Relaxed structures: Fm-3m Au(110) on I-42d CuInSe2(110)

4 cells of Au(110) on 1 of CuInSe2(110), with [1-11] along [1-11]; the film is strained by −0.1% and −0.5% in the plane and +0.6% along its normal. The learned potential PET-MAD placed the film on the substrate, for up to three pairs of terminations. DFT then relaxed up to 6 Å on each side of the interface, with the rest of the substrate held and the rest of the film rigid, and the same atoms of each slab alone.

The interface (Au32Cu11In11Se22), relaxed in r2SCAN+rVV10:
76
Lattice="7.1032 0 0 -2.3901 6.689 0 0 0 46.08" pbc="T T F"
Se 2.552 0.927 6.639
Se 4.715 4.078 6.806
Cu 2.667 3.074 7.527
In -1.908 6.515 7.511
Cu 3.309 0.126 8.748
Se 1.193 4.343 8.851
In 5.916 3.265 8.953
Se 5.732 0.689 9.083
Se 2.285 0.762 10.852
In 2.359 3.377 10.975
Cu 4.705 6.684 10.959
Se 4.801 4.273 11.11
Se 5.988 0.937 12.9
In 3.552 0 13.024
Cu -1.195 3.345 13.024
Se 1.099 4.08 13.147
Se 4.65 4.08 14.946
In 0 0 15.069
Cu 2.357 3.345 15.069
Se 2.436 0.937 15.193
Se 1.241 4.282 16.991
Cu 3.552 0 17.115
In -1.195 3.345 17.115
Se 5.845 0.735 17.238
Se 2.294 0.735 19.037
Cu 0 0 19.161
In 2.357 3.345 19.161
Se 4.793 4.282 19.284
Se 5.988 0.937 21.083
In 3.552 0 21.206
Cu -1.195 3.345 21.206
Se 1.099 4.08 21.33
Se 4.616 4.099 23.058
In 7.057 0.01 23.312
Se 2.398 0.973 23.336
Cu 2.333 3.376 23.282
In -1.125 3.301 25.125
Cu 3.616 0.046 25.172
Se 1.24 4.34 25.182
Se 5.879 0.745 25.533
Se 2.3 0.857 27.028
Se 4.63 4.347 27.094
In 2.079 3.491 27.574
Cu -2.171 6.62 27.85
Au 2.948 5.472 29.349
Au 3.033 0.343 29.361
Au 0.559 2.05 29.365
Au 5.419 3.687 29.386
Au 5.356 1.217 30.746
Au 2.99 2.898 30.69
Au 0.656 4.539 30.727
Au -1.77 6.234 30.672
Au 3.007 0.361 32.169
Au 0.644 2.032 32.239
Au 5.381 3.723 32.182
Au 3.007 5.393 32.237
Au 3.017 2.871 33.615
Au 0.641 4.548 33.641
Au -1.726 6.215 33.624
Au 5.377 1.209 33.659
Au 3.023 0.366 35.099
Au 0.649 2.038 35.099
Au 5.379 3.71 35.099
Au 3.006 5.382 35.099
Au 5.388 1.199 36.525
Au 3.015 2.871 36.525
Au 0.641 4.543 36.525
Au -1.732 6.215 36.525
Au 3.025 0.36 38.107
Au 0.651 2.032 38.107
Au 5.381 3.705 38.107
Au 3.008 5.377 38.107
Au 5.393 1.195 39.381
Au 3.019 2.868 39.381
Au 0.646 4.54 39.381
Au -1.727 6.212 39.381

The strained slab of Fm-3m Au(110) alone (Au32), relaxed in r2SCAN+rVV10:
32
Lattice="7.1032 0 0 -2.3901 6.689 0 0 0 24" pbc="T T F"
Au 3.023 0.368 7.008
Au 0.65 2.041 7.008
Au 5.38 3.713 7.008
Au 3.006 5.385 7.008
Au 5.388 1.205 8.283
Au 3.014 2.877 8.283
Au 0.641 4.549 8.283
Au -1.732 6.222 8.283
Au 3.021 0.37 9.85
Au 0.647 2.042 9.85
Au 5.377 3.714 9.85
Au 3.004 5.387 9.85
Au 5.385 1.206 11.251
Au 3.012 2.879 11.251
Au 0.638 4.551 11.251
Au -1.735 6.223 11.251
Au 3.02 0.37 12.746
Au 0.646 2.042 12.746
Au 5.376 3.715 12.746
Au 3.003 5.387 12.746
Au 5.385 1.203 14.172
Au 3.012 2.875 14.172
Au 0.638 4.548 14.172
Au -1.735 6.22 14.172
Au 3.022 0.364 15.753
Au 0.648 2.037 15.753
Au 5.378 3.709 15.753
Au 3.005 5.381 15.753
Au 5.39 1.2 17.028
Au 3.016 2.872 17.028
Au 0.643 4.544 17.028
Au -1.73 6.217 17.028
